Relaxed crystal structures

LiThSb2 (P4/nmm), relaxed in r2SCAN+rVV10:
{"group": "P4/nmm", "origin": 2, "cell": {"a": 4.366, "c": 10.753}, "sites": [["Th", "2c", 0.25, 0.25, 0.223], ["Sb", "2a", 0.75, 0.25, 0], ["Sb", "2c", 0.25, 0.25, 0.6662], ["Li", "2b", 0.75, 0.25, 0.5]]}

BiThTe (I4/mmm), relaxed in r2SCAN+rVV10:
{"group": "I4/mmm", "cell": {"a": 4.517, "c": 18.228}, "sites": [["Th", "4e", 0, 0, 0.1355], ["Bi", "4c", 0, 0.5, 0], ["Te", "4e", 0, 0, 0.314]]}

BiThTe (I4/mmm), relaxed in PBEsol:
{"group": "I4/mmm", "cell": {"a": 4.462, "c": 18.126}, "sites": [["Th", "4e", 0, 0, 0.1381], ["Bi", "4c", 0, 0.5, 0], ["Te", "4e", 0, 0, 0.3153]]}

Th2Sb2TeSe (P4mm), relaxed in r2SCAN+rVV10:
{"group": "P4mm", "cell": {"a": 4.36, "c": 8.948}, "sites": [["Th", "1a", 0, 0, 0.2765], ["Th", "1b", 0.5, 0.5, 0.7315], ["Sb", "2c", 0.5, 0, 0.0056], ["Se", "1b", 0.5, 0.5, 0.3729], ["Te", "1a", 0, 0, 0.6344]]}

Th2Sb3Se (P4mm), relaxed in PBEsol:
{"group": "P4mm", "cell": {"a": 4.295, "c": 8.897}, "sites": [["Th", "1a", 0, 0, 0.2765], ["Th", "1b", 0.5, 0.5, 0.7103], ["Sb", "2c", 0.5, 0, -0.0048], ["Se", "1b", 0.5, 0.5, 0.3564], ["Sb", "1a", 0, 0, 0.6276]]}

Th2Sb2AsSe (P4mm), relaxed in PBEsol:
{"group": "P4mm", "cell": {"a": 4.205, "c": 8.727}, "sites": [["Th", "1a", 0, 0, 0.2867], ["Th", "1b", 0.5, 0.5, 0.6942], ["Sb", "2c", 0.5, 0, -0.0095], ["Se", "1b", 0.5, 0.5, 0.3513], ["As", "1a", 0, 0, 0.6247]]}

Th2Sb2AsS (P4mm), relaxed in PBEsol:
{"group": "P4mm", "cell": {"a": 4.162, "c": 8.638}, "sites": [["Th", "1a", 0, 0, 0.3006], ["Th", "1b", 0.5, 0.5, 0.6962], ["Sb", "2c", 0.5, 0, -0.0004], ["S", "1b", 0.5, 0.5, 0.3616], ["As", "1a", 0, 0, 0.6356]]}

Th2Bi2AsSe (P4mm), relaxed in PBEsol:
{"group": "P4mm", "cell": {"a": 4.29, "c": 8.83}, "sites": [["Th", "1a", 0, 0, 0.303], ["Th", "1b", 0.5, 0.5, 0.6938], ["Bi", "2c", 0.5, 0, -0.0021], ["Se", "1b", 0.5, 0.5, 0.3588], ["As", "1a", 0, 0, 0.6335]]}

Th2Sb2AsS (P4mm), relaxed in r2SCAN+rVV10:
{"group": "P4mm", "cell": {"a": 4.202, "c": 8.732}, "sites": [["Th", "1a", 0, 0, 0.3006], ["Th", "1b", 0.5, 0.5, 0.7033], ["Sb", "2c", 0.5, 0, 0.0044], ["S", "1b", 0.5, 0.5, 0.3682], ["As", "1a", 0, 0, 0.6349]]}

Th2Sb2AsS (P4/nmm), relaxed in r2SCAN+rVV10:
{"group": "P4/nmm", "origin": 2, "cell": {"a": 4.201, "c": 17.479}, "sites": [["Th", "2c", 0.25, 0.25, 0.148], ["Th", "2c", 0.25, 0.25, 0.6509], ["Sb", "2a", 0.75, 0.25, 0], ["Sb", "2b", 0.75, 0.25, 0.5], ["As", "2c", 0.25, 0.25, 0.3145], ["S", "2c", 0.25, 0.25, 0.8189]]}

Th2Sb2AsS (P21/m), relaxed in r2SCAN+rVV10:
{"group": "P2_1/m", "cell": {"a": 8.416, "b": 4.187, "c": 8.753, "beta": 89.95}, "sites": [["Th", "2e", 0.1233, 0.25, 0.2993], ["Th", "2e", 0.6265, 0.25, 0.2991], ["Sb", "2e", 0.3754, 0.25, 0.0009], ["Sb", "2e", 0.8745, 0.25, -0.0006], ["As", "2e", 0.1274, 0.25, 0.6365], ["S", "2e", 0.6212, 0.25, 0.6296]]}

Th2Sb2AsS (Pmma), relaxed in r2SCAN+rVV10:
{"group": "Pmma", "cell": {"a": 5.942, "b": 5.932, "c": 8.749}, "sites": [["Th", "2e", 0.25, 0, 0.2992], ["Th", "2f", 0.25, 0.5, 0.7012], ["Sb", "4g", 0, 0.2522, 0], ["As", "2e", 0.25, 0, 0.6362], ["S", "2f", 0.25, 0.5, 0.3691]]}
